Relaxed structures: Pnma CoB(110) on Pm-3m BaSnO3(100)

3 cells of CoB(110) on 4 of BaSnO3(100), with [1-10] along [011]; the film is strained by +0.2% and −1.9% in the plane and +0.7% along its normal. The learned potential PET-MAD placed the film on the substrate, for up to three pairs of terminations. DFT then relaxed up to 6 Å on each side of the interface, with the rest of the substrate held and the rest of the film rigid, and the same atoms of each slab alone.

The interface (48 B, 20 Ba, 48 Co, 60 O and 20 Sn atoms), relaxed in r2SCAN+rVV10:
196
Lattice="4.1233 4.1233 0 -8.2465 8.2465 0 0 0 43.2" pbc="T T F"
O 2.059 2.06 6.564
O -2.065 6.183 6.564
O 2.059 6.183 6.564
O -2.065 10.307 6.564
Ba -4.122 4.122 6.688
Ba 0.001 4.122 6.688
Ba -8.245 8.245 6.688
Ba -4.122 8.245 6.688
O 0 2.06 8.624
Sn 2.06 2.059 8.603
O -2.061 4.122 8.625
O 2.062 4.122 8.625
O -4.123 6.183 8.624
Sn -2.063 6.183 8.603
O 0 6.183 8.624
Sn 2.061 6.183 8.603
O -6.184 8.245 8.625
O -2.061 8.245 8.625
O -4.123 10.306 8.624
Sn -2.063 10.306 8.603
O -2.063 2.062 10.674
O 2.061 2.062 10.674
Ba -0.003 4.12 10.703
Ba 4.121 4.12 10.703
O -6.186 6.185 10.674
O -2.063 6.185 10.674
Ba -4.126 8.244 10.703
Ba -0.002 8.244 10.703
Sn -2.062 2.062 12.737
O 0 2.062 12.737
Sn 2.062 2.062 12.737
O -2.062 4.123 12.737
O 2.062 4.123 12.737
Sn -6.185 6.185 12.737
O -4.123 6.185 12.737
Sn -2.062 6.185 12.737
O 0 6.185 12.737
O -6.185 8.246 12.737
O -2.062 8.246 12.737
O -4.123 10.308 12.737
Ba 0 0 14.799
O -2.062 2.062 14.799
O 2.062 2.062 14.799
Ba -4.123 4.123 14.799
Ba 0 4.123 14.799
O -6.185 6.185 14.799
O -2.062 6.185 14.799
Ba -4.123 8.246 14.799
Sn -2.062 2.062 16.86
O 0 2.062 16.86
Sn 2.062 2.062 16.86
O -2.062 4.123 16.86
O 2.062 4.123 16.86
Sn -6.185 6.185 16.86
O -4.123 6.185 16.86
Sn -2.062 6.185 16.86
O 0 6.185 16.86
O -6.185 8.246 16.86
O -2.062 8.246 16.86
O -4.123 10.308 16.86
Ba 0 0 18.922
O -2.062 2.062 18.922
O 2.062 2.062 18.922
Ba -4.123 4.123 18.922
Ba 0 4.123 18.922
O -6.185 6.185 18.922
O -2.062 6.185 18.922
Ba -4.123 8.246 18.922
O 0.019 2.062 20.878
O -2.03 4.115 20.926
O -4.13 6.17 20.874
Sn -2.035 2.067 20.979
Sn 2.057 2.073 21.013
O 2.087 4.126 21.002
Sn -2.062 6.178 20.977
O 0.021 6.196 21.022
O -2.085 8.247 20.981
O -6.188 8.256 20.988
Sn -2.057 10.302 20.995
O -4.129 10.31 21.071
Ba -4.1 4.149 22.94
Ba -0.007 4.123 22.95
Ba -4.141 8.143 22.947
Ba 0.046 0.063 22.965
O -2.218 6.084 23.009
O -1.81 2.074 23.053
O -5.966 6.258 23.083
O 1.79 2.107 23.171
O -4.14 10.285 24.414
O 0.064 6.113 24.58
O -2.067 8.135 24.631
O -2.233 4.174 24.934
Sn -1.836 6.231 25.117
Sn 1.958 6.286 25.113
Sn -2.301 10.03 25.111
O 2.536 4.329 25.207
Sn -5.9 10.529 25.246
O -5.968 8.164 25.34
O -4.086 6.114 25.463
O -0.068 2.973 25.559
B -6.724 8.19 26.532
B -3.91 5.303 26.597
B -0.244 3.71 26.721
Co -4.814 7.322 26.915
Co 0.69 1.748 26.988
Co -2.102 4.544 26.989
Co 2.515 4.993 27.256
Co -2.956 10.471 27.443
Co -0.283 7.727 27.474
B 1.5 6.737 27.62
B -8.09 8.106 27.596
B -5.349 5.381 27.717
B -1.694 6.357 27.761
B -4.332 9.083 27.832
B 1.175 3.56 27.89
Co 0.106 5.296 28.084
Co -5.324 10.859 28.201
Co -2.588 8.135 28.285
Co -0.814 3 28.556
Co -3.517 5.838 28.602
Co -6.233 8.543 28.562
B 1.061 2.108 28.973
B -1.712 4.885 28.959
B -4.452 7.634 28.956
B 1.897 5.72 29.095
B -0.797 8.531 29.212
B -3.565 11.295 29.19
Co -0.363 0.694 29.5
Co -3.093 3.437 29.555
Co -5.85 6.2 29.584
Co 1.431 3.897 29.913
Co -1.286 6.649 29.885
Co -4.059 9.417 29.918
B 0.503 5.696 30.276
B -2.251 8.458 30.306
B -5.003 11.209 30.292
B 0.017 2.466 30.453
B -2.719 5.235 30.462
B -5.476 7.985 30.462
Co -0.923 4.29 30.827
Co -3.668 7.044 30.832
Co -6.423 9.784 30.829
Co -1.839 1.962 31.217
Co -4.583 4.716 31.24
Co -7.345 7.476 31.238
B -0.046 1.039 31.61
B -2.795 3.788 31.61
B -5.544 6.537 31.61
B 0.85 4.677 31.784
B -1.899 7.426 31.784
B -4.648 10.175 31.784
Co 2.679 3.751 32.168
Co -0.07 6.5 32.168
Co -2.819 9.249 32.168
Co 0.357 2.8 32.517
Co -2.392 5.549 32.517
Co -5.141 8.298 32.517
B -0.572 4.605 32.91
B -3.321 7.354 32.91
B -6.07 10.102 32.91
B -1.04 1.413 33.114
B -3.789 4.162 33.114
B -6.538 6.911 33.114
Co -1.978 3.224 33.478
Co -4.727 5.973 33.478
Co -7.476 8.722 33.478
Co 1.204 5.001 33.804
Co -1.545 7.75 33.804
Co -4.294 10.499 33.804
B 3.001 4.106 34.208
B 0.252 6.855 34.208
B -2.497 9.604 34.208
B -0.207 3.604 34.443
B -2.956 6.353 34.443
B -5.705 9.102 34.443
Co 1.607 2.659 34.738
Co -1.142 5.407 34.738
Co -3.891 8.156 34.738
Co -0.703 1.763 35.148
Co -3.452 4.512 35.148
Co -6.201 7.261 35.148
B -1.655 3.56 35.604
B -4.404 6.309 35.604
B -7.153 9.058 35.604
B 2.066 4.558 35.822
B -0.683 7.306 35.822
B -3.431 10.055 35.822
Co 1.052 6.31 35.911
Co -1.696 9.059 35.911
Co -4.445 11.807 35.911
Co 0.226 4.039 36.34
Co -2.523 6.788 36.34
Co -5.272 9.537 36.34
B 2.019 3.014 36.673
B -0.729 5.763 36.673
B -3.478 8.512 36.673

The strained slab of Pnma CoB(110) alone (48 B and 48 Co atoms), relaxed in r2SCAN+rVV10:
96
Lattice="4.1233 4.1233 0 -8.2465 8.2465 0 0 0 23.04" pbc="T T F"
B -1.073 2.692 6.5
B -3.822 5.44 6.5
B -6.571 8.189 6.5
Co 0.68 1.75 6.806
Co -2.068 4.499 6.806
Co -4.817 7.248 6.806
Co 2.54 5.04 7.257
Co -0.209 7.789 7.257
Co -2.958 10.538 7.257
B -2.596 2.648 7.369
B -5.345 5.396 7.369
B -8.093 8.145 7.369
B 1.179 3.605 7.648
B -1.57 6.354 7.648
B -4.319 9.102 7.648
Co 0.212 5.388 8.056
Co -2.536 8.137 8.056
Co -5.285 10.886 8.056
Co -0.696 3.065 8.41
Co -3.445 5.814 8.411
Co -6.194 8.563 8.411
B 1.105 2.138 8.753
B -1.644 4.887 8.753
B -4.393 7.635 8.753
B 1.985 5.804 8.997
B -0.764 8.553 8.997
B -3.513 11.302 8.997
Co -0.285 0.725 9.377
Co -3.034 3.474 9.377
Co -5.783 6.223 9.377
Co 1.485 3.922 9.723
Co -1.264 6.671 9.723
Co -4.013 9.42 9.723
B 0.549 5.73 10.112
B -2.2 8.479 10.112
B -4.949 11.228 10.112
B 0.084 2.505 10.293
B -2.665 5.254 10.293
B -5.414 8.002 10.293
Co -0.867 4.325 10.658
Co -3.616 7.074 10.658
Co -6.365 9.823 10.658
Co -1.791 1.998 11.053
Co -4.54 4.747 11.053
Co -7.289 7.496 11.053
B 0.009 1.069 11.435
B -2.74 3.818 11.435
B -5.489 6.567 11.435
B 0.904 4.707 11.609
B -1.845 7.456 11.609
B -4.593 10.205 11.609
Co 2.733 3.781 11.993
Co -0.015 6.53 11.993
Co -2.764 9.279 11.993
Co 0.412 2.831 12.342
Co -2.337 5.58 12.342
Co -5.086 8.328 12.342
B -0.517 4.635 12.735
B -3.266 7.384 12.735
B -6.015 10.133 12.735
B -0.985 1.443 12.939
B -3.734 4.192 12.939
B -6.483 6.941 12.939
Co -1.923 3.255 13.303
Co -4.672 6.003 13.303
Co -7.421 8.752 13.303
Co 1.258 5.031 13.629
Co -1.49 7.78 13.629
Co -4.239 10.529 13.629
B 3.056 4.136 14.033
B 0.307 6.885 14.033
B -2.442 9.634 14.033
B -0.152 3.635 14.268
B -2.901 6.383 14.268
B -5.65 9.132 14.268
Co 1.661 2.689 14.562
Co -1.087 5.438 14.562
Co -3.836 8.187 14.562
Co -0.648 1.793 14.973
Co -3.397 4.542 14.973
Co -6.146 7.291 14.973
B -1.6 3.59 15.429
B -4.349 6.339 15.429
B -7.098 9.088 15.429
B 2.121 4.588 15.647
B -0.628 7.337 15.647
B -3.377 10.085 15.647
Co 1.107 6.34 15.736
Co -1.642 9.089 15.736
Co -4.391 11.838 15.736
Co 0.281 4.07 16.165
Co -2.468 6.818 16.165
Co -5.217 9.567 16.165
B 2.074 3.044 16.497
B -0.675 5.793 16.497
B -3.424 8.542 16.497

The interface (48 B, 20 Ba, 48 Co, 60 O and 20 Sn atoms), relaxed in r2SCAN+rVV10:
196
Lattice="4.1233 4.1233 0 -8.2465 8.2465 0 0 0 43.2" pbc="T T F"
O 2.059 2.06 6.563
O -2.065 6.183 6.563
O 2.059 6.183 6.563
O -2.065 10.307 6.563
Ba -4.122 4.122 6.687
Ba 0.001 4.122 6.687
Ba -8.245 8.245 6.687
Ba -4.122 8.245 6.687
O 0 2.06 8.623
Sn 2.06 2.059 8.602
O -2.061 4.122 8.623
O 2.062 4.122 8.623
O -4.123 6.183 8.623
Sn -2.063 6.183 8.602
O 0 6.183 8.623
Sn 2.061 6.183 8.602
O -6.184 8.245 8.623
O -2.061 8.245 8.623
O -4.123 10.306 8.623
Sn -2.063 10.306 8.602
O -2.063 2.062 10.672
O 2.061 2.062 10.672
Ba -0.003 4.12 10.701
Ba 4.121 4.12 10.701
O -6.186 6.185 10.672
O -2.063 6.185 10.672
Ba -4.126 8.244 10.701
Ba -0.002 8.244 10.701
Sn -2.062 2.062 12.736
O 0 2.062 12.736
Sn 2.062 2.062 12.736
O -2.062 4.123 12.736
O 2.062 4.123 12.736
Sn -6.185 6.185 12.736
O -4.123 6.185 12.736
Sn -2.062 6.185 12.736
O 0 6.185 12.736
O -6.185 8.246 12.736
O -2.062 8.246 12.736
O -4.123 10.308 12.736
Ba 0 0 14.797
O -2.062 2.062 14.797
O 2.062 2.062 14.797
Ba -4.123 4.123 14.797
Ba 0 4.123 14.797
O -6.185 6.185 14.797
O -2.062 6.185 14.797
Ba -4.123 8.246 14.797
Sn -2.062 2.062 16.859
O 0 2.062 16.859
Sn 2.062 2.062 16.859
O -2.062 4.123 16.859
O 2.062 4.123 16.859
Sn -6.185 6.185 16.859
O -4.123 6.185 16.859
Sn -2.062 6.185 16.859
O 0 6.185 16.859
O -6.185 8.246 16.859
O -2.062 8.246 16.859
O -4.123 10.308 16.859
Ba 0 0 18.921
O -2.062 2.062 18.921
O 2.062 2.062 18.921
Ba -4.123 4.123 18.921
Ba 0 4.123 18.921
O -6.185 6.185 18.921
O -2.062 6.185 18.921
Ba -4.123 8.246 18.921
O -0.018 2.066 20.895
O -2.063 4.135 20.934
O -4.112 6.199 20.922
O -6.197 8.242 20.873
Sn -2.061 2.068 20.99
Sn 2.038 2.05 20.977
O 2.04 4.125 21.026
Sn -6.186 6.199 20.969
Sn -2.06 6.187 21.02
O -0.005 6.206 21.027
O -2.044 8.25 21.032
O -4.128 10.297 21.012
Ba -4.077 4.185 22.932
Ba -0.037 4.096 23.015
Ba 4.091 4.139 22.98
O -6.035 6.339 23.017
Ba -4.165 8.24 22.957
O -6.337 10.146 23.006
O -1.958 2.194 23.066
O -2.178 6.038 23.176
O -2.049 8.358 24.602
O 1.999 4.013 24.747
O 0.098 6.326 24.658
O -4.213 10.319 24.677
O -0.07 2.084 25.007
Sn -2.277 10.263 25.033
O -6.043 8.193 25.073
Sn -6.189 10.284 25.097
Sn 1.987 5.946 25.151
Sn -1.773 6.533 25.281
O -3.906 6.131 25.573
O -1.693 4.409 25.808
Co -3.306 4.719 26.874
B -4.161 6.597 26.93
Co -0.291 2.044 26.975
B -1.222 3.896 27.037
Co -5.94 7.616 26.964
B -6.792 9.452 27.332
B -0.48 7.535 27.367
B 2.354 4.863 27.468
B -3.177 10.408 27.466
Co 1.375 6.612 27.745
Co -1.389 9.368 27.818
Co -2.309 7.068 27.945
Co -4.117 12.154 27.894
Co 0.489 4.323 28.125
Co -4.999 9.869 28.12
B 2.247 3.393 28.403
B -0.497 6.104 28.386
B -3.254 8.879 28.353
B -3.673 5.685 28.597
B -0.943 2.943 28.657
B -6.398 8.455 28.741
Co -1.877 4.737 28.974
Co -4.574 7.481 29.004
Co 0.885 2.01 29.099
Co -0.088 7.914 29.413
Co 2.651 5.213 29.472
Co -2.822 10.692 29.458
B -2.392 2.89 29.802
B -5.123 5.619 29.794
B -7.885 8.379 29.845
B -1.493 6.502 29.933
B 1.26 3.782 29.991
B -4.233 9.256 29.964
Co -2.436 8.322 30.312
Co 0.306 5.591 30.354
Co -5.184 11.091 30.358
Co -0.609 3.277 30.738
Co -3.347 6.005 30.71
Co -6.086 8.761 30.753
B 1.207 2.338 31.136
B -1.552 5.08 31.1
B -4.283 7.82 31.102
B 2.087 5.986 31.302
B -0.662 8.714 31.279
B -3.404 11.468 31.309
Co -0.228 0.908 31.676
Co -2.977 3.657 31.676
Co -5.726 6.405 31.676
Co 1.594 4.1 32.054
Co -1.155 6.849 32.054
Co -3.904 9.598 32.054
B 0.663 5.913 32.42
B -2.086 8.662 32.42
B -4.835 11.411 32.42
B 0.176 2.679 32.602
B -2.573 5.428 32.602
B -5.322 8.177 32.602
Co -0.755 4.508 32.979
Co -3.504 7.257 32.979
Co -6.253 10.006 32.979
Co -1.684 2.186 33.355
Co -4.433 4.935 33.355
Co -7.182 7.684 33.355
B 0.119 1.253 33.759
B -2.63 4.002 33.759
B -5.379 6.751 33.759
B 1.025 4.923 33.91
B -1.724 7.672 33.91
B -4.472 10.421 33.91
Co 2.85 3.985 34.25
Co 0.102 6.733 34.25
Co -2.647 9.482 34.25
Co 0.477 3.031 34.65
Co -2.272 5.78 34.65
Co -5.021 8.528 34.65
B -0.444 4.845 35.008
B -3.192 7.593 35.008
B -5.941 10.342 35.008
B -0.849 1.655 35.388
B -3.598 4.404 35.388
B -6.347 7.153 35.388
Co -1.837 3.44 35.607
Co -4.586 6.189 35.607
Co -7.335 8.937 35.607
Co 1.4 5.27 35.893
Co -1.348 8.019 35.893
Co -4.097 10.768 35.893
B 3.188 4.276 36.313
B 0.439 7.025 36.313
B -2.31 9.774 36.313
B 0.004 3.928 36.485
B -2.745 6.677 36.485
B -5.494 9.426 36.485
Co 1.798 2.963 36.667
Co -0.951 5.712 36.667
Co -3.7 8.461 36.667

The strained slab of Pnma CoB(110) alone (48 B and 48 Co atoms), relaxed in r2SCAN+rVV10:
96
Lattice="4.1233 4.1233 0 -8.2465 8.2465 0 0 0 23.04" pbc="T T F"
Co -0.37 2.115 6.665
Co -3.119 4.863 6.665
Co -5.868 7.612 6.665
B -1.339 3.897 6.886
B -4.088 6.646 6.886
B -6.836 9.395 6.886
B 2.361 4.926 7.057
B -0.387 7.675 7.057
B -3.136 10.424 7.057
Co 1.393 6.67 7.473
Co -1.355 9.418 7.473
Co -4.104 12.167 7.473
Co 0.507 4.386 7.752
Co -2.242 7.135 7.752
Co -4.991 9.884 7.752
B 2.25 3.421 7.975
B -0.499 6.17 7.975
B -3.248 8.919 7.975
B -0.891 2.962 8.356
B -3.64 5.711 8.356
B -6.389 8.46 8.356
Co 0.913 2.026 8.707
Co -1.836 4.775 8.707
Co -4.585 7.524 8.707
Co 2.662 5.216 9.118
Co -0.087 7.965 9.118
Co -2.836 10.714 9.118
B -2.383 2.904 9.472
B -5.132 5.653 9.472
B -7.881 8.402 9.472
B 1.261 3.81 9.609
B -1.488 6.559 9.609
B -4.237 9.308 9.609
Co 0.32 5.632 9.998
Co -2.429 8.381 9.998
Co -5.178 11.13 9.998
Co -0.596 3.308 10.398
Co -3.345 6.056 10.398
Co -6.094 8.805 10.398
B 1.214 2.378 10.774
B -1.535 5.127 10.774
B -4.284 7.876 10.774
B 2.099 6.017 10.962
B -0.65 8.766 10.962
B -3.399 11.515 10.962
Co -0.219 0.952 11.335
Co -2.968 3.7 11.335
Co -5.716 6.449 11.335
Co 1.603 4.144 11.713
Co -1.146 6.893 11.713
Co -3.895 9.642 11.713
B 0.672 5.957 12.079
B -2.077 8.706 12.079
B -4.826 11.454 12.079
B 0.185 2.723 12.262
B -2.564 5.471 12.262
B -5.313 8.22 12.262
Co -0.746 4.552 12.638
Co -3.495 7.301 12.638
Co -6.244 10.05 12.638
Co -1.675 2.23 13.014
Co -4.424 4.979 13.014
Co -7.173 7.728 13.014
B 0.128 1.297 13.418
B -2.621 4.046 13.418
B -5.37 6.795 13.418
B 1.034 4.967 13.569
B -1.714 7.716 13.569
B -4.463 10.465 13.569
Co 2.86 4.028 13.909
Co 0.111 6.777 13.909
Co -2.638 9.526 13.909
Co 0.486 3.075 14.309
Co -2.263 5.824 14.309
Co -5.012 8.572 14.309
B -0.435 4.888 14.667
B -3.183 7.637 14.667
B -5.932 10.386 14.667
B -0.84 1.699 15.048
B -3.589 4.448 15.048
B -6.338 7.197 15.048
Co -1.828 3.483 15.266
Co -4.577 6.232 15.266
Co -7.326 8.981 15.266
Co 1.409 5.314 15.552
Co -1.339 8.062 15.552
Co -4.088 10.811 15.552
B 3.197 4.32 15.972
B 0.448 7.069 15.972
B -2.301 9.818 15.972
B 0.013 3.972 16.144
B -2.736 6.721 16.144
B -5.485 9.47 16.144
Co 1.807 3.007 16.327
Co -0.942 5.756 16.327
Co -3.691 8.505 16.327
